Relaxed structures: Fm-3m VN(100) on P6/mmm SrAg5(0001)

10 cells of VN(100) on 3 of SrAg5(0001), with [01-1] along [11-20]; the film is strained by +2.1% and −1.7% in the plane and +0.1% along its normal. The learned potential PET-MAD placed the film on the substrate, for up to three pairs of terminations. DFT then relaxed up to 6 Å on each side of the interface, with the rest of the substrate held and the rest of the film rigid, and the same atoms of each slab alone.

The interface (45 Ag, 60 N, 9 Sr and 60 V atoms), relaxed in r2SCAN+rVV10:
174
Lattice="5.6969 0 0 -2.8484 14.8009 0 0 0 38.4" pbc="T T F"
Ag 2.843 0.004 7.149
Ag 1.418 2.469 7.148
Ag 4.268 2.471 7.148
Ag -0.006 4.938 7.149
Ag 1.419 7.405 7.148
Ag 4.267 7.403 7.148
Ag 2.843 9.872 7.149
Ag -1.429 12.338 7.148
Ag 1.418 12.337 7.148
Sr 0.004 0.002 9.283
Sr 2.852 4.936 9.283
Sr 0.004 9.87 9.283
Ag 2.849 1.65 9.403
Ag 0.004 3.293 9.403
Ag 0.001 6.583 9.403
Ag 2.852 8.226 9.403
Ag 2.849 11.517 9.403
Ag 0.004 13.16 9.403
Ag 2.848 0 11.662
Ag 1.424 2.467 11.662
Ag 4.273 2.467 11.662
Ag 0 4.934 11.662
Ag -1.424 7.4 11.662
Ag 1.424 7.4 11.662
Ag 2.848 9.867 11.662
Ag -1.424 12.334 11.662
Ag 1.424 12.334 11.662
Ag 2.854 1.635 13.945
Sr 2.848 4.931 13.871
Ag 0.002 6.596 13.947
Ag 2.844 8.225 13.943
Sr -0.002 9.88 13.874
Sr -2.847 14.794 13.869
Ag -0.005 3.272 13.953
Ag 2.851 11.517 13.965
Ag -0.002 13.162 13.963
Ag 1.436 2.464 16.216
Ag 4.258 2.467 16.22
Ag 0.001 4.939 16.221
Ag 1.43 7.401 16.214
Ag 4.263 7.401 16.215
Ag 2.846 9.856 16.241
Ag -1.416 12.34 16.244
Ag 1.424 12.341 16.244
Ag 2.852 0.015 16.25
Sr 2.852 4.906 18.22
Sr 0 9.966 18.239
Sr 2.85 14.745 18.238
Ag -0.002 3.193 18.472
Ag -0.003 6.684 18.493
Ag 2.841 8.185 18.543
Ag 2.856 11.513 18.518
Ag 2.845 1.64 18.585
Ag 0.007 13.203 18.554
N 2.819 4.817 20.819
N 0.023 10.699 20.84
N 2.861 13.773 20.82
N -0.005 1.755 20.861
N 2.848 1.918 20.905
N -0.037 4.865 20.86
N 2.838 7.748 20.86
N 0.002 7.842 20.861
N 2.877 10.747 20.854
N 0.015 13.651 20.872
V 1.561 0.358 21.12
V 4.159 0.387 21.123
V 1.289 3.333 21.062
V 4.385 3.308 21.069
V 1.352 6.299 21.072
V 4.306 6.376 21.083
V -1.504 9.225 21.123
V 1.547 9.264 21.111
V -1.468 12.247 21.061
V 1.474 12.218 21.056
V -0.127 1.852 22.939
V 0.128 4.844 22.942
V 2.716 4.818 22.868
V 0.141 10.743 22.905
V 2.972 13.71 22.904
N 4.268 0.296 23.018
N 1.43 0.464 23.019
V 2.979 1.898 23.002
N 1.415 3.27 22.994
N 4.273 3.44 22.996
N 4.254 6.212 23.009
N 1.435 6.386 23.002
V -0.118 7.765 22.954
V 2.974 7.776 22.985
N 1.421 9.175 23.016
N -1.404 9.348 23.022
V 2.719 10.754 22.967
N -1.425 12.132 22.996
N 1.431 12.308 22.996
V -0.13 13.665 22.98
N -0.007 1.787 25.017
N 2.854 1.953 25.034
N 2.836 4.739 25.003
N 0.004 4.911 25.016
N -0.005 7.696 25.021
N 2.858 7.861 25.027
N 2.844 10.658 25.019
N 0.012 10.826 25.012
N -0.004 13.615 25.026
N 2.86 13.783 25.008
V 1.574 0.385 25.068
V 4.125 0.38 25.06
V 1.266 3.349 25.082
V 4.418 3.358 25.071
V 1.571 6.305 25.092
V 4.116 6.283 25.086
V -1.265 9.268 25.075
V 1.275 9.256 25.087
V -1.574 12.214 25.084
V 1.584 12.232 25.093
N 1.423 0.391 27.055
N 4.272 0.391 27.055
V -0.001 1.871 27.055
V 2.847 1.871 27.055
N 1.423 3.351 27.055
N 4.272 3.351 27.055
V -0.001 4.831 27.055
V 2.847 4.831 27.055
N 1.423 6.311 27.055
N 4.272 6.311 27.055
V -0.001 7.791 27.055
V 2.847 7.791 27.055
N -1.425 9.271 27.055
N 1.423 9.271 27.055
V -0.001 10.751 27.055
V 2.847 10.751 27.055
N -1.425 12.231 27.055
N 1.423 12.231 27.055
V -0.001 13.711 27.055
V 2.847 13.711 27.055
N 0.003 1.868 29.087
N 2.851 1.868 29.087
N 0.003 4.829 29.087
N 2.851 4.829 29.087
N 0.003 7.789 29.087
N 2.851 7.789 29.087
N 0.003 10.749 29.087
N 2.851 10.749 29.087
N 0.003 13.709 29.087
N 2.851 13.709 29.087
V 1.425 0.388 29.196
V 4.273 0.388 29.196
V 1.425 3.348 29.196
V 4.273 3.348 29.196
V 1.425 6.308 29.196
V 4.273 6.308 29.196
V -1.424 9.268 29.196
V 1.425 9.268 29.196
V -1.424 12.228 29.196
V 1.425 12.228 29.196
V 0.001 1.871 30.997
V 2.849 1.871 30.997
V 0.001 4.831 30.997
V 2.849 4.831 30.997
V 0.001 7.791 30.997
V 2.849 7.791 30.997
V 0.001 10.752 30.997
V 2.849 10.752 30.997
V 0.001 13.712 30.997
V 2.849 13.712 30.997
N 1.429 0.393 31.241
N 4.277 0.393 31.241
N 1.429 3.353 31.241
N 4.277 3.353 31.241
N 1.429 6.313 31.241
N 4.277 6.313 31.241
N -1.42 9.273 31.241
N 1.429 9.273 31.241
N -1.419 12.233 31.241
N 1.429 12.233 31.241

The strained slab of Fm-3m VN(100) alone (60 N and 60 V atoms), relaxed in r2SCAN+rVV10:
120
Lattice="5.6969 0 0 -2.8484 14.8009 0 0 0 24" pbc="T T F"
N 0.038 1.671 6.813
N 2.872 1.758 6.813
N -0.016 4.669 6.781
N 0.072 7.624 6.762
N -0.023 10.609 6.766
N 0.067 13.569 6.776
N 2.849 4.672 6.915
N 2.904 7.64 6.93
N 2.84 10.582 6.936
N 2.898 13.552 6.914
V 1.56 0.249 7.079
V 4.292 0.265 7.087
V 1.348 3.2 7.084
V 4.314 3.167 7.085
V 1.405 6.1 7.09
V 4.37 6.213 7.087
V -1.308 9.089 7.089
V 1.366 9.146 7.091
V 1.37 12.032 7.083
V -1.355 12.152 7.095
V -0.117 1.697 8.913
V 3.021 1.709 8.912
V 0.173 4.679 8.898
V -0.115 7.616 8.876
V 0.167 10.591 8.879
V -0.117 13.532 8.893
N 4.297 0.124 8.982
N 1.457 0.324 8.977
N 1.448 3.087 8.977
N 4.302 3.286 8.981
V 2.717 4.664 8.985
N 4.292 6.045 8.977
N 1.454 6.254 8.982
V 3.027 7.629 9.005
N 1.447 9.006 8.985
N -1.395 9.204 8.985
V 2.715 10.582 9.003
N -1.406 11.961 8.981
N 1.454 12.168 8.976
V 3.028 13.554 8.993
N 0.022 1.623 10.988
N 2.884 1.801 10.987
N 2.872 4.578 11.014
N 0.036 4.751 10.979
V 1.59 6.149 11.029
V 4.159 6.139 11.032
N 0.019 7.546 10.976
N 2.879 7.719 11.023
N 2.874 10.507 11.023
N 0.035 10.677 10.976
V -1.533 12.078 11.015
V 1.591 12.086 11.037
N 0.018 13.473 10.978
N 2.88 13.648 11.018
V 1.609 0.247 11.069
V 4.137 0.232 11.068
V 1.303 3.182 11.059
V 4.467 3.192 11.069
V -1.223 9.115 11.076
V 1.283 9.109 11.072
N 1.45 0.232 13.03
N 4.298 0.232 13.03
V 0.025 1.712 13.03
V 2.874 1.712 13.03
N 1.449 3.192 13.03
N 4.298 3.192 13.03
V 0.025 4.673 13.03
V 2.874 4.673 13.03
N 1.45 6.153 13.03
N 4.298 6.153 13.03
V 0.025 7.633 13.03
V 2.874 7.633 13.03
N -1.399 9.113 13.03
N 1.45 9.113 13.03
V 0.025 10.593 13.03
V 2.874 10.593 13.03
N -1.399 12.073 13.03
N 1.45 12.073 13.03
V 0.025 13.553 13.03
V 2.874 13.553 13.03
N 0.029 1.71 15.062
N 2.877 1.71 15.062
N 0.029 4.67 15.062
N 2.877 4.67 15.062
N 0.029 7.63 15.062
N 2.878 7.63 15.062
N 0.029 10.591 15.062
N 2.877 10.591 15.062
N 0.029 13.551 15.062
N 2.877 13.551 15.062
V 1.451 0.229 15.171
V 4.3 0.229 15.171
V 1.451 3.189 15.171
V 4.3 3.189 15.171
V 1.451 6.15 15.171
V 4.3 6.15 15.171
V -1.397 9.11 15.171
V 1.451 9.11 15.171
V -1.397 12.07 15.171
V 1.451 12.07 15.171
V 0.027 1.713 16.972
V 2.876 1.713 16.972
V 0.027 4.673 16.972
V 2.876 4.673 16.972
V 0.027 7.633 16.972
V 2.876 7.633 16.972
V 0.027 10.593 16.972
V 2.876 10.593 16.972
V 0.027 13.554 16.972
V 2.876 13.554 16.972
N 1.455 0.235 17.216
N 4.304 0.235 17.216
N 1.455 3.195 17.216
N 4.304 3.195 17.216
N 1.455 6.155 17.216
N 4.304 6.155 17.216
N -1.393 9.115 17.216
N 1.455 9.115 17.216
N -1.393 12.075 17.216
N 1.455 12.075 17.216

The interface (45 Ag, 60 N, 9 Sr and 60 V atoms), relaxed in r2SCAN+rVV10:
174
Lattice="5.6969 0 0 -2.8484 14.8009 0 0 0 38.4" pbc="T T F"
Ag 2.848 1.652 7.11
Ag -0.002 3.29 7.106
Ag 0 6.586 7.11
Ag 2.846 8.224 7.106
Ag 2.848 11.52 7.11
Ag -0.002 13.158 7.106
Sr 0.002 0.004 7.345
Sr 2.85 4.938 7.345
Sr 0.002 9.872 7.345
Ag 1.424 2.467 9.418
Ag 4.272 2.467 9.418
Ag -0.003 4.931 9.417
Ag -1.424 7.401 9.418
Ag 1.424 7.4 9.418
Ag 2.846 9.865 9.417
Ag -1.425 12.334 9.418
Ag 1.424 12.334 9.418
Ag -0.003 14.799 9.417
Sr 0 0 11.701
Ag 2.848 1.645 11.701
Ag 0 3.289 11.701
Sr 2.848 4.934 11.701
Ag 0 6.578 11.701
Ag 2.848 8.223 11.701
Sr 0 9.867 11.701
Ag 2.848 11.512 11.701
Ag 0 13.156 11.701
Ag 1.422 2.481 13.944
Ag -1.431 12.314 13.944
Ag 4.276 2.483 13.954
Ag 0.007 4.946 14.017
Ag -1.416 7.4 14.008
Ag 1.434 7.395 14.003
Ag 2.853 9.849 14.014
Ag 1.424 12.311 13.956
Ag -0.003 14.798 13.989
Ag 2.836 1.747 16.191
Ag 0.022 3.227 16.236
Ag 2.861 11.552 16.241
Ag -0.027 13.044 16.19
Sr 2.833 14.792 16.243
Ag 0.02 6.621 16.298
Ag 2.855 8.184 16.304
Sr 2.861 4.943 16.476
Sr 0.001 9.851 16.476
Ag -0.02 14.796 18.279
Ag -0.007 4.87 18.448
Ag 1.437 2.39 18.539
Ag 4.311 2.359 18.489
Ag 2.84 9.921 18.473
Ag -1.444 12.418 18.541
Ag 1.425 12.415 18.484
Ag -1.393 7.411 18.608
Ag 1.454 7.37 18.611
N 4.323 4.495 20.827
N 1.465 10.317 20.84
N 4.378 1.516 20.856
N 1.489 4.41 20.862
N -1.389 10.381 20.877
N 1.461 13.3 20.856
N 1.512 1.493 20.969
N -1.359 7.392 20.97
N 1.49 7.415 20.969
N -1.391 13.312 20.957
V 3.011 0.056 21.11
V 2.956 2.984 21.093
V 0.012 3.078 21.083
V 2.864 5.82 21.102
V 0.113 5.9 21.127
V 2.964 8.848 21.13
V 0.044 8.999 21.119
V 2.793 11.748 21.068
V 0.052 11.798 21.101
V 2.853 14.764 21.105
V 4.198 1.488 22.947
V 4.458 4.45 22.929
V 1.355 10.389 22.947
V 1.616 13.336 22.939
N 0.071 0.103 23.013
V 1.642 1.502 23.001
N 0.059 2.884 23.023
N 2.92 3.063 23.023
V 1.365 4.428 22.964
N 2.911 5.833 23.014
N 0.063 6.008 23.048
V 1.633 7.414 23.035
V 4.174 7.413 23.023
N 0.052 8.821 23.029
N 2.896 8.998 23.047
V -1.26 10.397 22.967
N 2.89 11.765 23.018
N 0.054 11.943 23.024
V -1.514 13.312 22.987
N 0.049 14.711 23.023
N 4.325 1.403 25.028
N 1.482 4.349 25.036
N 4.343 4.525 25.028
N 1.468 10.288 25.032
N -1.363 10.467 25.042
N 1.49 13.408 25.029
V 0.196 0.009 25.081
N 1.488 1.571 25.054
V -0.095 2.957 25.121
V 3.067 2.968 25.114
V 0.225 5.915 25.099
V 2.763 5.905 25.09
N -1.37 7.32 25.057
N 1.489 7.495 25.061
V -0.1 8.895 25.095
V 3.063 8.904 25.084
V 2.744 11.836 25.127
V 0.208 11.856 25.116
N -1.377 13.243 25.052
V -0.082 14.799 25.062
N 0.058 0.018 27.077
N 2.906 0.018 27.077
V 1.482 1.498 27.077
V 4.33 1.498 27.077
N 0.058 2.979 27.077
N 2.906 2.979 27.077
V 1.482 4.459 27.077
V 4.33 4.459 27.077
N 0.058 5.939 27.077
N 2.906 5.939 27.077
V -1.367 7.419 27.077
V 1.482 7.419 27.077
N 0.058 8.899 27.077
N 2.906 8.899 27.077
V -1.367 10.379 27.077
V 1.482 10.379 27.077
N 0.058 11.859 27.077
N 2.906 11.859 27.077
V -1.367 13.339 27.077
V 1.482 13.339 27.077
N 1.486 1.496 29.109
N 4.334 1.496 29.109
N 1.486 4.457 29.109
N 4.334 4.457 29.109
N -1.363 7.417 29.109
N 1.486 7.417 29.109
N -1.363 10.377 29.109
N 1.486 10.377 29.109
N -1.363 13.337 29.109
N 1.486 13.337 29.109
V 0.059 0.015 29.218
V 2.908 0.015 29.218
V 0.059 2.976 29.218
V 2.908 2.976 29.218
V 0.059 5.936 29.218
V 2.908 5.936 29.218
V 0.059 8.896 29.218
V 2.908 8.896 29.218
V 0.059 11.856 29.218
V 2.908 11.856 29.218
V 1.484 1.499 31.019
V 4.332 1.499 31.019
V 1.484 4.459 31.019
V 4.332 4.459 31.019
V -1.365 7.419 31.019
V 1.484 7.419 31.019
V -1.365 10.38 31.019
V 1.484 10.38 31.019
V -1.365 13.34 31.019
V 1.484 13.34 31.019
N 0.063 0.021 31.263
N 2.912 0.021 31.263
N 0.063 2.981 31.263
N 2.912 2.981 31.263
N 0.063 5.941 31.263
N 2.912 5.941 31.263
N 0.063 8.901 31.263
N 2.912 8.901 31.263
N 0.063 11.861 31.263
N 2.912 11.861 31.263
